Relaxed structures: I41/amd TiO2(112) on Fm-3m CaO(100)

2 cells of TiO2(112) on 5 of CaO(100), with [1-31] along [01-3]; the film is strained by +0.1% and −1.8% in the plane and +1.0% along its normal. The learned potential PET-MAD placed the film on the substrate, for up to three pairs of terminations. DFT then relaxed up to 6 Å on each side of the interface, with the rest of the substrate held and the rest of the film rigid, and the same atoms of each slab alone.

The strained slab of I41/amd TiO2(112) alone (64 O and 32 Ti atoms), relaxed in r2SCAN+rVV10:
96
Lattice="3.3892 6.7783 0 -6.7783 3.3892 0 0 0 32" pbc="T T F"
O 0.675 2.381 6.834
O -2.229 2.624 6.836
O -1.02 7.465 6.834
O -3.923 7.708 6.836
Ti -0.775 1.974 7.823
Ti -3.634 2.076 7.823
Ti 1.45 3.771 7.823
Ti -2.47 7.057 7.823
O -0.376 3.344 8.871
O -4.186 6.298 8.866
O 0.898 7.992 8.866
O -2.07 8.428 8.871
O -0.105 0.557 9.059
O -3.948 3.609 9.059
O 1.136 5.304 9.059
O -1.8 5.641 9.059
Ti -5.485 3.084 10.126
Ti -0.401 4.779 10.126
Ti -3.345 5.14 10.126
Ti 1.738 6.834 10.126
O -2.035 4.206 11.112
O -4.994 4.616 11.114
O 0.09 6.311 11.114
O -3.729 9.29 11.112
O -1.77 1.455 11.482
O 0.345 3.592 11.489
O -3.465 6.539 11.482
O -1.35 8.676 11.489
Ti -1.275 3.071 12.466
Ti -5.07 5.981 12.468
Ti 0.014 7.676 12.468
Ti -2.97 8.155 12.466
O 0.077 2.091 13.453
O -2.869 2.479 13.465
O -1.618 7.175 13.453
O -4.564 7.563 13.465
O -1.404 4.438 13.824
O -4.351 4.82 13.833
O 0.732 6.514 13.833
O -3.099 9.522 13.824
Ti -3 3.847 14.823
Ti -5.984 4.325 14.822
Ti 2.084 5.541 14.823
Ti -0.901 6.02 14.822
O -4.632 3.346 15.809
O 0.451 5.04 15.809
O -2.495 5.428 15.821
O 2.589 7.123 15.821
O 0.665 2.304 16.18
O -2.282 2.685 16.189
O -1.029 7.387 16.18
O -3.977 7.769 16.189
Ti -0.931 1.712 17.179
Ti -3.915 2.191 17.178
Ti 1.169 3.885 17.178
Ti -2.626 6.796 17.179
O -0.425 3.293 18.177
O -4.258 6.295 18.165
O 0.826 7.989 18.165
O -2.12 8.377 18.177
O -0.213 0.55 18.545
O -4.044 3.558 18.536
O 1.04 5.253 18.536
O -1.907 5.634 18.545
Ti -5.64 2.967 19.535
Ti -0.556 4.661 19.535
Ti -3.54 5.14 19.534
Ti 1.543 6.835 19.534
O -2.168 4.144 20.511
O -5.137 4.584 20.517
O 2.915 5.838 20.511
O -0.053 6.279 20.517
O -1.914 1.423 20.882
O 0.21 3.529 20.885
O -3.608 6.506 20.882
O -1.485 8.613 20.885
Ti -1.412 2.944 21.869
Ti -5.255 5.999 21.87
Ti -0.172 7.694 21.87
Ti -3.107 8.028 21.869
O -0.027 2.076 22.923
O -2.971 2.442 22.923
O -1.721 7.16 22.923
O -4.666 7.526 22.923
O -1.441 4.369 23.142
O -4.426 4.844 23.146
O 0.658 6.539 23.146
O -3.136 9.453 23.142
Ti -3.266 3.979 24.167
Ti -6.117 4.059 24.166
Ti 1.818 5.673 24.167
Ti -1.033 5.753 24.166
O -4.66 3.412 25.163
O 0.424 5.106 25.163
O -2.488 5.368 25.164
O 2.596 7.063 25.164
